Relaxed point defects in CoRuTe4 (P21/c)

Each is one defect in a periodic cell, named by the atoms that it adds and removes. Nearby atoms may have rearranged, and its site needn't be the most stable one. Unless it was free, the lattice is the bulk crystal's, which may come from another functional.

One interstitial H atom (Co6HRu6Te24, net moment 6.8 μB), relaxed in r2SCAN with the lattice free:
37
Lattice="6.4161 6.4545 0.034 6.4349 0.004 6.4639 6.4228 -6.4839 -6.4334" pbc="T T T"
Te 10.503 -0.846 -5.589
Te 13.656 -0.837 -4.068
Te 8.847 -4.059 -4.006
Te 7.29 -0.839 -4.004
Co 6.47 -3.234 -3.198
Ru 9.686 -0.015 -3.185
Ru 16.058 -0.077 -3.109
Te 4.089 -2.413 -2.386
Te 10.511 -2.421 -2.363
Te 5.66 0.814 -2.377
Te 12.083 0.814 -2.365
H 15.115 -0.983 -2.235
Te 7.293 -2.395 -0.78
Te 13.724 -2.421 -0.76
Te 2.435 0.821 -0.8
Te 8.871 0.813 -0.783
Te 7.301 4.043 -0.781
Te 15.286 0.867 -0.71
Ru 9.7 -3.217 0.038
Co 0.044 0.017 -0.012
Co 6.474 -0.003 0.037
Ru 3.268 3.22 0.026
Ru 9.689 3.218 0.047
Co 12.907 -0.002 0.051
Te 4.081 -0.842 0.834
Te 5.661 2.393 0.844
Te 12.079 -4.059 0.856
Te 10.515 -0.815 0.865
Te 12.09 2.393 0.86
Te 7.298 -0.829 2.44
Te 8.868 2.408 2.441
Te 15.302 2.406 2.474
Co 6.473 3.234 3.246
Ru 9.692 0.002 3.265
Co 12.927 3.215 3.272
Te 5.668 0.821 4.077
Te 10.576 3.993 4.094
